Relaxed structures from a DFT study of the reaction Si-H* + SiMe3(NMe2) → Si-SiMe3* + HNMe2 (ligand exchange on a hydrogen-ended surface) on Si(100)-(2×1), with one H on each dimer atom

They can include metastable forms and reference structures, such as a clean host or a free molecule. Learned potentials proposed many of the starting structures, and made any amorphous part.

A slab (C5H39NSi57), relaxed in r2SCAN+rVV10 with the first 32 atoms held:
102
Lattice="10.8715 0 0 0 10.8715 0 0 0 27.5" pbc="T T F"
H 0.806 0.806 6.005
H 6.239 0.804 6
H 1.912 1.912 6.005
H 7.35 1.914 6
H 3.524 3.524 6.005
H 8.957 3.522 6
H 4.63 4.63 6.005
H 10.068 4.632 6
H 0.804 6.239 6
H 6.242 6.242 6.005
H 7.348 7.348 6.005
H 1.914 7.35 6
H 3.522 8.957 6
H 8.959 8.959 6.005
H 4.632 10.068 6
H 10.066 10.066 6.005
Si 0 0 6.928
Si 5.436 0 6.928
Si 2.718 2.718 6.928
Si 8.154 2.718 6.928
Si 0 5.436 6.928
Si 5.436 5.436 6.928
Si 2.718 8.154 6.928
Si 8.154 8.154 6.928
Si 4.077 1.359 8.287
Si 9.513 1.359 8.287
Si 1.359 4.077 8.287
Si 6.795 4.077 8.287
Si 4.077 6.795 8.287
Si 9.513 6.795 8.287
Si 1.359 9.513 8.287
Si 6.795 9.513 8.287
Si 8.13 0.023 9.645
Si 5.459 2.694 9.643
Si 10.849 2.741 9.644
Si 8.177 5.412 9.642
Si 2.694 5.459 9.645
Si 0.022 8.132 9.644
Si 5.412 8.177 9.644
Si 2.742 10.848 9.642
Si 1.362 1.359 10.915
Si 4.078 4.075 10.917
Si 6.795 6.793 10.914
Si 9.512 9.513 10.92
Si 6.793 1.359 11.086
Si 9.512 4.077 11.083
Si 1.358 6.796 11.084
Si 4.076 9.514 11.084
Si 0.002 0.004 12.231
Si 2.721 2.715 12.233
Si 5.437 5.435 12.231
Si 8.152 8.15 12.231
Si 5.433 0 12.487
Si 8.153 2.719 12.485
Si 10.869 5.438 12.484
Si 2.716 8.157 12.485
Si 9.589 1.285 13.721
Si 3.998 1.434 13.734
Si 1.436 4.002 13.718
Si 6.718 4.155 13.727
Si 4.154 6.72 13.72
Si 9.434 6.872 13.728
Si 6.871 9.434 13.72
Si 1.28 9.593 13.727
Si 0.506 2.218 14.94
Si 4.924 3.232 14.942
Si 3.222 4.933 14.937
Si 7.645 5.944 14.949
Si 5.941 7.646 14.943
Si 10.359 8.666 14.943
Si 8.657 10.368 14.932
Si 2.204 0.51 14.951
H 2.572 0.132 16.349
H 0.137 2.614 16.332
H 5.295 2.87 16.341
H 2.844 5.31 16.333
H 8.021 5.566 16.345
H 5.551 8.016 16.335
H 10.734 8.291 16.34
H 8.26 10.742 16.321
H 5.745 10.777 16.755
H 8.412 2.247 17.051
H 10.157 0.515 17.653
H 7.962 8.565 17.744
C 5.477 10.826 17.814
H 5.017 0.929 17.996
H 6.94 2.303 18.031
H 4.708 10.071 17.997
C 8.006 2.074 18.062
N 8.233 0.712 18.489
C 9.636 0.398 18.617
H 8.488 2.798 18.733
C 7.549 8.75 18.739
H 6.713 8.06 18.882
H 9.779 10.241 18.945
Si 6.948 10.512 18.931
H 10.139 1.059 19.337
H 8.312 8.486 19.474
C 6.384 10.765 20.7
H 6.04 0.919 20.858
H 5.558 10.097 20.958
H 7.197 10.577 21.405

A slab (C5H39NSi57), relaxed in r2SCAN+rVV10 with the first 32 atoms held:
102
Lattice="10.8715 0 0 0 10.8715 0 0 0 27.5" pbc="T T F"
H 0.806 0.806 6.006
H 6.239 0.804 6
H 1.912 1.912 6.006
H 7.35 1.914 6
H 3.524 3.524 6.006
H 8.957 3.522 6
H 4.63 4.63 6.006
H 10.068 4.632 6
H 0.804 6.239 6
H 6.242 6.242 6.006
H 7.348 7.348 6.006
H 1.914 7.35 6
H 3.522 8.957 6
H 8.959 8.959 6.006
H 4.632 10.068 6
H 10.066 10.066 6.006
Si 0 0 6.928
Si 5.436 0 6.928
Si 2.718 2.718 6.928
Si 8.154 2.718 6.928
Si 0 5.436 6.928
Si 5.436 5.436 6.928
Si 2.718 8.154 6.928
Si 8.154 8.154 6.928
Si 4.077 1.359 8.287
Si 9.513 1.359 8.287
Si 1.359 4.077 8.287
Si 6.795 4.077 8.287
Si 4.077 6.795 8.287
Si 9.513 6.795 8.287
Si 1.359 9.513 8.287
Si 6.795 9.513 8.287
Si 8.131 0.024 9.645
Si 5.46 2.694 9.643
Si 10.848 2.742 9.644
Si 8.177 5.412 9.642
Si 2.695 5.459 9.645
Si 0.022 8.132 9.644
Si 5.413 8.177 9.644
Si 2.742 10.848 9.642
Si 1.361 1.359 10.915
Si 4.079 4.076 10.917
Si 6.795 6.792 10.915
Si 9.513 9.514 10.92
Si 6.795 1.361 11.086
Si 9.511 4.078 11.084
Si 1.358 6.796 11.084
Si 4.076 9.514 11.083
Si 0.004 0.002 12.233
Si 2.72 2.717 12.231
Si 5.438 5.434 12.233
Si 8.151 8.152 12.231
Si 5.434 0.001 12.484
Si 8.154 2.721 12.488
Si 10.869 5.438 12.485
Si 2.716 8.156 12.485
Si 9.591 1.283 13.722
Si 3.999 1.435 13.727
Si 1.435 4 13.719
Si 6.72 4.156 13.734
Si 4.152 6.719 13.719
Si 9.433 6.873 13.727
Si 6.869 9.436 13.72
Si 1.282 9.591 13.729
Si 2.21 0.509 14.949
Si 0.509 2.214 14.942
Si 4.923 3.23 14.942
Si 3.221 4.932 14.938
Si 5.937 7.649 14.94
Si 10.359 8.666 14.943
Si 8.656 10.367 14.934
Si 7.644 5.95 14.951
H 2.589 0.134 16.346
H 0.141 2.607 16.333
H 5.285 2.859 16.342
H 2.843 5.309 16.334
H 8.021 5.582 16.349
H 5.545 8.021 16.332
H 10.733 8.291 16.341
H 8.279 10.758 16.324
H 8.235 2.41 16.76
H 5.914 10.598 17.137
H 10.482 0.181 17.723
H 7.64 8.876 17.717
C 8.228 2.691 17.816
H 7.265 3.163 18.029
H 8.997 3.455 17.961
C 6.118 0.167 18.126
H 5.898 1.233 18.062
N 7.488 10.815 18.524
C 10.325 0.623 18.711
C 7.804 9.413 18.665
H 0.149 1.461 18.811
H 5.408 10.589 18.834
Si 8.569 1.23 18.937
H 8.848 9.273 18.945
H 7.177 8.925 19.424
H 10.609 10.752 19.46
C 8.36 1.806 20.708
H 7.341 2.157 20.889
H 9.039 2.63 20.945
H 8.56 0.996 21.414

A slab (C3H32Si57), relaxed in r2SCAN+rVV10 with the first 32 atoms held:
92
Lattice="10.8715 0 0 0 10.8715 0 0 0 27.5" pbc="T T F"
H 0.806 0.806 6.005
H 6.239 0.804 6
H 1.912 1.912 6.005
H 7.35 1.914 6
H 3.524 3.524 6.005
H 8.957 3.522 6
H 4.63 4.63 6.005
H 10.068 4.632 6
H 0.804 6.239 6
H 6.242 6.242 6.005
H 7.348 7.348 6.005
H 1.914 7.35 6
H 3.522 8.957 6
H 8.959 8.959 6.005
H 4.632 10.068 6
H 10.066 10.066 6.005
Si 0 0 6.928
Si 5.436 0 6.928
Si 2.718 2.718 6.928
Si 8.154 2.718 6.928
Si 0 5.436 6.928
Si 5.436 5.436 6.928
Si 2.718 8.154 6.928
Si 8.154 8.154 6.928
Si 4.077 1.359 8.287
Si 9.513 1.359 8.287
Si 1.359 4.077 8.287
Si 6.795 4.077 8.287
Si 4.077 6.795 8.287
Si 9.513 6.795 8.287
Si 1.359 9.513 8.287
Si 6.795 9.513 8.287
Si 8.131 0.022 9.643
Si 5.463 2.691 9.641
Si 10.848 2.742 9.645
Si 8.177 5.412 9.643
Si 2.694 5.459 9.642
Si 0.021 8.133 9.643
Si 5.412 8.177 9.645
Si 2.741 10.849 9.643
Si 1.357 1.357 10.917
Si 4.08 4.073 10.908
Si 6.797 6.796 10.918
Si 9.511 9.514 10.921
Si 6.797 1.356 11.086
Si 9.51 4.078 11.087
Si 1.357 6.796 11.08
Si 4.076 9.515 11.087
Si 10.868 0.003 12.238
Si 2.723 2.717 12.223
Si 5.436 5.43 12.223
Si 8.151 8.158 12.238
Si 8.157 2.712 12.49
Si 10.868 5.444 12.483
Si 2.71 8.157 12.482
Si 5.442 10.868 12.49
Si 9.582 1.27 13.738
Si 4.004 1.436 13.721
Si 1.438 4.003 13.705
Si 6.717 4.15 13.721
Si 4.15 6.716 13.705
Si 9.437 6.882 13.731
Si 6.883 9.444 13.739
Si 1.271 9.588 13.731
Si 2.215 0.505 14.935
Si 0.522 2.212 14.923
Si 4.916 3.237 14.937
Si 3.217 4.936 14.929
Si 7.647 5.939 14.936
Si 5.941 7.633 14.923
Si 10.342 8.683 14.96
Si 8.631 10.395 15.017
H 2.589 0.138 16.335
H 0.209 2.613 16.325
H 5.276 2.875 16.34
H 2.838 5.315 16.323
H 8.015 5.566 16.335
H 5.539 7.947 16.324
H 10.746 8.279 16.341
H 5.506 0.296 16.53
H 7.834 2.65 16.495
Si 7.924 0.243 17.168
C 8.219 2.086 17.348
C 6.088 10.793 17.375
H 9.278 2.32 17.452
H 5.87 9.731 17.486
H 7.702 2.449 18.242
H 5.732 0.437 18.273
H 8.723 9.107 18.402
H 9.961 10.363 18.382
C 8.887 10.184 18.478
H 8.58 10.503 19.478

A slab (C3H32Si57), relaxed in r2SCAN+rVV10 with the first 32 atoms held:
92
Lattice="10.8715 0 0 0 10.8715 0 0 0 27.5" pbc="T T F"
H 0.806 0.806 6.005
H 6.239 0.804 6
H 1.912 1.912 6.005
H 7.35 1.914 6
H 3.524 3.524 6.005
H 8.957 3.522 6
H 4.63 4.63 6.005
H 10.068 4.632 6
H 0.804 6.239 6
H 6.242 6.242 6.005
H 7.348 7.348 6.005
H 1.914 7.35 6
H 3.522 8.957 6
H 8.959 8.959 6.005
H 4.632 10.068 6
H 10.066 10.066 6.005
Si 0 0 6.928
Si 5.436 0 6.928
Si 2.718 2.718 6.928
Si 8.154 2.718 6.928
Si 0 5.436 6.928
Si 5.436 5.436 6.928
Si 2.718 8.154 6.928
Si 8.154 8.154 6.928
Si 4.077 1.359 8.287
Si 9.513 1.359 8.287
Si 1.359 4.077 8.287
Si 6.795 4.077 8.287
Si 4.077 6.795 8.287
Si 9.513 6.795 8.287
Si 1.359 9.513 8.287
Si 6.795 9.513 8.287
Si 8.131 0.024 9.645
Si 5.462 2.691 9.643
Si 10.845 2.742 9.642
Si 8.175 5.414 9.645
Si 2.695 5.459 9.642
Si 0.02 8.133 9.644
Si 5.413 8.176 9.644
Si 2.745 10.848 9.642
Si 1.358 1.358 10.909
Si 4.081 4.076 10.911
Si 6.796 6.798 10.923
Si 9.51 9.513 10.923
Si 6.798 1.358 11.089
Si 9.505 4.072 11.086
Si 1.356 6.795 11.079
Si 4.083 9.516 11.085
Si 0.003 0.003 12.23
Si 2.717 2.718 12.218
Si 5.439 5.429 12.232
Si 8.145 8.165 12.246
Si 8.155 2.71 12.5
Si 10.861 5.438 12.475
Si 2.718 8.157 12.473
Si 5.446 10.869 12.495
Si 9.591 1.264 13.735
Si 3.996 1.436 13.712
Si 1.43 4.003 13.701
Si 6.713 4.148 13.74
Si 4.152 6.722 13.706
Si 9.429 6.87 13.721
Si 1.282 9.585 13.716
Si 6.886 9.452 13.761
Si 2.216 0.501 14.931
Si 0.523 2.209 14.924
Si 4.889 3.241 14.93
Si 3.202 4.947 14.921
Si 7.641 5.945 14.948
Si 5.933 7.644 14.939
Si 10.363 8.658 14.932
Si 8.669 10.377 15.02
H 2.596 0.132 16.329
H 0.198 2.602 16.328
H 5.194 2.873 16.343
H 2.823 5.32 16.317
H 8.021 5.576 16.346
H 5.52 7.982 16.332
H 10.775 8.241 16.307
H 7.165 2.338 16.741
H 8.903 2.598 16.902
Si 8.33 0.198 17.26
C 8.051 2.049 17.306
H 5.936 10.423 17.478
H 10.768 0.254 17.786
H 6.984 9.112 18.021
C 6.857 10.196 18.018
C 9.883 10.664 18.23
H 7.904 2.375 18.341
H 10.058 9.589 18.284
H 6.728 10.523 19.054
H 9.788 0.173 19.251

A slab (C3H32Si57), relaxed in r2SCAN+rVV10 with the first 32 atoms held:
92
Lattice="10.8715 0 0 0 10.8715 0 0 0 27.5" pbc="T T F"
H 0.806 0.806 6.005
H 6.239 0.804 6
H 1.912 1.912 6.005
H 7.35 1.914 6
H 3.524 3.524 6.005
H 8.957 3.522 6
H 4.63 4.63 6.005
H 10.068 4.632 6
H 0.804 6.239 6
H 6.242 6.242 6.005
H 7.348 7.348 6.005
H 1.914 7.35 6
H 3.522 8.957 6
H 8.959 8.959 6.005
H 4.632 10.068 6
H 10.066 10.066 6.005
Si 0 0 6.928
Si 5.436 0 6.928
Si 2.718 2.718 6.928
Si 8.154 2.718 6.928
Si 0 5.436 6.928
Si 5.436 5.436 6.928
Si 2.718 8.154 6.928
Si 8.154 8.154 6.928
Si 4.077 1.359 8.287
Si 9.513 1.359 8.287
Si 1.359 4.077 8.287
Si 6.795 4.077 8.287
Si 4.077 6.795 8.287
Si 9.513 6.795 8.287
Si 1.359 9.513 8.287
Si 6.795 9.513 8.287
Si 8.13 0.024 9.646
Si 5.463 2.691 9.642
Si 10.848 2.741 9.642
Si 8.177 5.409 9.644
Si 2.694 5.459 9.642
Si 0.019 8.136 9.643
Si 5.414 8.177 9.641
Si 2.741 10.849 9.645
Si 1.354 1.358 10.918
Si 4.079 4.073 10.909
Si 6.797 6.796 10.914
Si 9.51 9.516 10.925
Si 6.797 1.359 11.091
Si 9.507 4.066 11.086
Si 1.354 6.797 11.077
Si 4.087 9.519 11.082
Si 10.861 0.011 12.244
Si 2.723 2.714 12.223
Si 5.437 5.433 12.221
Si 8.15 8.154 12.238
Si 5.447 0 12.499
Si 8.155 2.708 12.505
Si 10.863 5.434 12.472
Si 2.719 8.162 12.466
Si 4.002 1.44 13.728
Si 1.432 4.002 13.699
Si 6.714 4.159 13.727
Si 4.147 6.722 13.696
Si 9.434 6.864 13.721
Si 6.891 9.44 13.746
Si 1.292 9.596 13.71
Si 9.577 1.265 13.769
Si 2.211 0.511 14.942
Si 0.516 2.223 14.936
Si 4.904 3.253 14.932
Si 3.205 4.948 14.918
Si 7.637 5.95 14.947
Si 5.923 7.646 14.925
Si 10.385 8.652 14.916
Si 8.669 10.341 15.027
H 2.586 0.13 16.338
H 0.185 2.651 16.326
H 5.245 2.917 16.344
H 2.826 5.329 16.312
H 8.008 5.571 16.344
H 5.493 8.008 16.309
H 10.81 8.254 16.293
H 5.81 0.191 17.128
H 6.753 1.668 17.334
Si 8.243 10.557 17.343
C 6.659 0.63 17.656
H 7.236 8.293 17.696
H 10.64 0.104 17.909
H 9.729 1.615 17.874
H 8.991 8.233 17.884
C 8.102 8.836 18.076
C 9.682 0.564 18.161
H 6.425 0.632 18.725
H 9.566 0.517 19.249
H 7.989 8.926 19.161

A slab (C3H32Si57), relaxed in r2SCAN+rVV10 with the first 32 atoms held:
92
Lattice="10.8715 0 0 0 10.8715 0 0 0 27.5" pbc="T T F"
H 0.806 0.806 6.006
H 6.239 0.804 6
H 1.912 1.912 6.006
H 7.35 1.914 6
H 3.524 3.524 6.006
H 8.957 3.522 6
H 4.63 4.63 6.006
H 10.068 4.632 6
H 0.804 6.239 6
H 6.242 6.242 6.006
H 7.348 7.348 6.006
H 1.914 7.35 6
H 3.522 8.957 6
H 8.959 8.959 6.006
H 4.632 10.068 6
H 10.066 10.066 6.006
Si 0 0 6.928
Si 5.436 0 6.928
Si 2.718 2.718 6.928
Si 8.154 2.718 6.928
Si 0 5.436 6.928
Si 5.436 5.436 6.928
Si 2.718 8.154 6.928
Si 8.154 8.154 6.928
Si 4.077 1.359 8.287
Si 9.513 1.359 8.287
Si 1.359 4.077 8.287
Si 6.795 4.077 8.287
Si 4.077 6.795 8.287
Si 9.513 6.795 8.287
Si 1.359 9.513 8.287
Si 6.795 9.513 8.287
Si 8.131 0.023 9.644
Si 5.463 2.691 9.641
Si 10.848 2.742 9.646
Si 8.177 5.413 9.643
Si 2.694 5.46 9.642
Si 0.021 8.133 9.643
Si 5.411 8.178 9.645
Si 2.741 10.849 9.644
Si 1.357 1.357 10.918
Si 4.08 4.074 10.908
Si 6.797 6.797 10.917
Si 9.512 9.514 10.921
Si 6.797 1.357 11.086
Si 9.51 4.078 11.087
Si 1.357 6.797 11.08
Si 4.076 9.516 11.087
Si 10.867 0.003 12.238
Si 2.723 2.718 12.224
Si 5.436 5.432 12.223
Si 8.151 8.157 12.237
Si 8.157 2.712 12.489
Si 10.868 5.444 12.483
Si 2.71 8.159 12.483
Si 5.441 10.869 12.491
Si 9.581 1.27 13.738
Si 4.004 1.438 13.722
Si 1.437 4.004 13.706
Si 6.717 4.151 13.72
Si 4.15 6.717 13.705
Si 9.437 6.883 13.731
Si 6.884 9.443 13.737
Si 1.271 9.589 13.732
Si 2.214 0.507 14.936
Si 0.52 2.213 14.924
Si 4.916 3.24 14.936
Si 3.216 4.938 14.928
Si 7.648 5.939 14.934
Si 5.942 7.632 14.923
Si 10.342 8.684 14.961
Si 8.63 10.395 15.016
H 2.587 0.14 16.336
H 0.204 2.615 16.325
H 5.278 2.884 16.34
H 2.838 5.317 16.323
H 8.015 5.565 16.334
H 5.543 7.944 16.326
H 10.745 8.28 16.343
H 5.497 0.344 16.432
H 7.877 2.654 16.477
Si 7.888 0.248 17.154
C 8.218 2.084 17.345
C 6.04 10.836 17.301
H 5.797 9.779 17.409
H 9.278 2.295 17.486
H 5.659 0.492 18.181
H 7.677 2.461 18.218
H 8.596 9.092 18.411
H 9.868 10.314 18.43
C 8.788 10.164 18.491
H 8.458 10.493 19.481

A slab (C3H32Si57), relaxed in r2SCAN+rVV10 with the first 32 atoms held:
92
Lattice="10.8715 0 0 0 10.8715 0 0 0 27.5" pbc="T T F"
H 0.806 0.806 6.006
H 6.239 0.804 6
H 1.912 1.912 6.006
H 7.35 1.914 6
H 3.524 3.524 6.006
H 8.957 3.522 6
H 4.63 4.63 6.006
H 10.068 4.632 6
H 0.804 6.239 6
H 6.242 6.242 6.006
H 7.348 7.348 6.006
H 1.914 7.35 6
H 3.522 8.957 6
H 8.959 8.959 6.006
H 4.632 10.068 6
H 10.066 10.066 6.006
Si 0 0 6.928
Si 5.436 0 6.928
Si 2.718 2.718 6.928
Si 8.154 2.718 6.928
Si 0 5.436 6.928
Si 5.436 5.436 6.928
Si 2.718 8.154 6.928
Si 8.154 8.154 6.928
Si 4.077 1.359 8.287
Si 9.513 1.359 8.287
Si 1.359 4.077 8.287
Si 6.795 4.077 8.287
Si 4.077 6.795 8.287
Si 9.513 6.795 8.287
Si 1.359 9.513 8.287
Si 6.795 9.513 8.287
Si 8.131 0.023 9.644
Si 5.463 2.691 9.641
Si 10.849 2.741 9.646
Si 8.177 5.411 9.643
Si 2.695 5.46 9.642
Si 0.021 8.134 9.644
Si 5.411 8.179 9.645
Si 2.74 10.85 9.645
Si 1.357 1.357 10.921
Si 4.08 4.073 10.909
Si 6.797 6.796 10.914
Si 9.512 9.514 10.922
Si 6.796 1.355 11.087
Si 9.511 4.076 11.086
Si 1.358 6.798 11.08
Si 4.076 9.517 11.087
Si 10.864 0.004 12.242
Si 2.724 2.717 12.227
Si 5.436 5.433 12.221
Si 8.151 8.154 12.234
Si 8.156 2.71 12.489
Si 10.869 5.443 12.48
Si 2.711 8.161 12.483
Si 5.441 10.869 12.494
Si 9.576 1.27 13.745
Si 4.004 1.439 13.729
Si 1.436 4.004 13.706
Si 6.718 4.151 13.716
Si 4.15 6.718 13.705
Si 9.439 6.88 13.727
Si 6.885 9.438 13.734
Si 1.273 9.592 13.733
Si 2.211 0.511 14.942
Si 0.513 2.218 14.928
Si 4.918 3.248 14.937
Si 3.215 4.941 14.928
Si 7.652 5.936 14.931
Si 5.946 7.628 14.922
Si 10.345 8.679 14.957
Si 8.63 10.384 15.017
H 2.582 0.143 16.341
H 5.523 0.515 16.32
H 0.187 2.627 16.325
H 5.289 2.91 16.343
H 2.838 5.32 16.323
H 8.017 5.562 16.332
H 5.555 7.936 16.329
H 10.749 8.271 16.337
H 8.064 2.581 16.774
C 5.971 0.028 17.188
Si 7.843 0.128 17.172
H 5.623 9.867 17.206
C 8.349 1.888 17.569
H 9.425 1.98 17.72
H 5.584 0.531 18.08
H 8.253 8.787 18.224
C 8.539 9.817 18.448
H 7.849 2.211 18.486
H 9.629 9.859 18.489
H 8.152 10.065 19.44
